Relaxed crystal structures

HoWO4Cl (C2/m), relaxed in r2SCAN:
{"group": "C2/m", "cell": {"a": 10.228, "b": 7.217, "c": 6.845, "beta": 107.71}, "sites": [["Ho", "4i", 0.223, 0, 0.1149], ["W", "4i", 0.3632, 0, 0.7332], ["O", "4i", 0.2969, 0, 0.4643], ["O", "4i", 0.4552, 0, 0.1933], ["O", "8j", 0.2007, 0.3082, 0.156], ["Cl", "4i", 0.0102, 0, 0.7654]]}

CsLiWO4 (F-43m), relaxed in r2SCAN:
{"group": "F-43m", "cell": {"a": 8.454}, "sites": [["W", "4a", 0, 0, 0], ["Li", "4c", 0.25, 0.25, 0.25], ["Cs", "4b", 0.5, 0.5, 0.5], ["O", "16e", 0.1214, 0.1214, 0.1214]]}

CsLiWO4 (I-4), relaxed in r2SCAN:
{"group": "I-4", "cell": {"a": 5.927, "c": 8.243}, "sites": [["Cs", "2a", 0, 0, 0], ["Li", "2c", 0, 0.5, 0.25], ["W", "2b", 0, 0, 0.5], ["O", "8g", 0.0663, 0.236, 0.3754]]}

RbLiWO4 (I-4), relaxed in r2SCAN:
{"group": "I-4", "cell": {"a": 5.782, "c": 7.844}, "sites": [["Rb", "2a", 0, 0, 0], ["Li", "2c", 0, 0.5, 0.25], ["W", "2b", 0, 0, 0.5], ["O", "8g", 0.1054, 0.2288, 0.3694]]}

KLiWO4 (P63), relaxed in r2SCAN:
{"group": "P6_3", "cell": {"a": 5.45, "c": 9.505}, "sites": [["K", "2a", 0, 0, 0.005], ["Li", "2b", "1/3", "2/3", 0.85], ["W", "2b", "1/3", "2/3", 0.2365], ["O", "2b", "1/3", "2/3", 0.0494], ["O", "6c", 0.3405, 0.3608, 0.2964]]}

CsWO3(OH) (P21), relaxed in r2SCAN:
{"group": "P2_1", "cell": {"a": 7.402, "b": 7.304, "c": 4.743, "beta": 97.23}, "sites": [["Cs", "2a", 0.2495, 0.25, 0.9778], ["W", "2a", 0.2658, 0.7649, 0.5204], ["O", "2a", 0.4933, 0.7761, 0.4575], ["O", "2a", 0.2674, 0.7574, 0.8888], ["O", "2a", 0.1428, 0.5529, 0.3788], ["O", "2a", 0.141, 0.9662, 0.404], ["H", "2a", 0.0297, 0.5164, 0.4685]]}

CsNaWO4 (I-4), relaxed in r2SCAN:
{"group": "I-4", "cell": {"a": 6.268, "c": 8.02}, "sites": [["Cs", "2a", 0, 0, 0], ["Na", "2c", 0, 0.5, 0.25], ["W", "2b", 0, 0, 0.5], ["O", "8g", 0.1154, 0.2012, 0.3713]]}

CsKWO4 (C2/m), relaxed in r2SCAN:
{"group": "C2/m", "cell": {"a": 13.673, "b": 6.164, "c": 8.31, "beta": 122.73}, "sites": [["Cs", "4i", 0.1439, 0, 0.7421], ["K", "4i", 0.5279, 0, 0.2296], ["W", "4i", 0.1784, 0, 0.2245], ["O", "4i", 0.3335, 0, 0.3759], ["O", "4i", 0.1119, 0, 0.3589], ["O", "8j", 0.1355, 0.2369, 0.0778]]}

RbKWO4 (C2/m), relaxed in r2SCAN:
{"group": "C2/m", "cell": {"a": 12.767, "b": 6.136, "c": 7.899, "beta": 118.92}, "sites": [["Rb", "4i", 0.1466, 0, 0.7432], ["K", "4i", 0.5164, 0, 0.2335], ["W", "4i", 0.181, 0, 0.2235], ["O", "4i", 0.3402, 0, 0.3714], ["O", "4i", 0.1056, 0, 0.3637], ["O", "8j", 0.14, 0.2372, 0.0747]]}

ScWO4F (C2/c), relaxed in r2SCAN:
{"group": "C2/c", "cell": {"a": 8.185, "b": 7.963, "c": 7.929, "beta": 120.05}, "sites": [["Sc", "4b", 0, 0.5, 0], ["W", "4e", 0, 0.1148, 0.25], ["F", "4e", 0, 0.5555, 0.25], ["O", "8f", 0.2062, -0.0115, 0.3428], ["O", "8f", -0.0171, 0.2462, 0.0607]]}

AlWO4F (C2/c), relaxed in r2SCAN:
{"group": "C2/c", "cell": {"a": 7.536, "b": 7.881, "c": 7.186, "beta": 118.21}, "sites": [["Al", "4b", 0, 0.5, 0], ["W", "4e", 0, 0.129, 0.25], ["F", "4e", 0, 0.5471, 0.25], ["O", "8f", 0.219, -0.0009, 0.3574], ["O", "8f", -0.0046, 0.2645, 0.0512]]}

CsLiWO4 (P31c), relaxed in r2SCAN:
{"group": "P31c", "cell": {"a": 5.697, "c": 9.721}, "sites": [["Cs", "2a", 0, 0, 0], ["Li", "2b", "1/3", "2/3", 0.1668], ["W", "2b", "1/3", "2/3", 0.783], ["O", "2b", "1/3", "2/3", 0.9663], ["O", "6c", 0.0192, 0.3926, 0.7242]]}

CsLiWO4 (C2221), relaxed in r2SCAN:
{"group": "C222_1", "cell": {"a": 8.282, "b": 8.371, "c": 8.481}, "sites": [["Cs", "4a", 0.7651, 0, 0], ["W", "4a", 0.2748, 0, 0], ["Li", "4b", 0, 0.2288, 0.25], ["O", "8c", 0.1516, 0.0919, 0.1459], ["O", "8c", 0.4003, 0.1468, 0.9104]]}
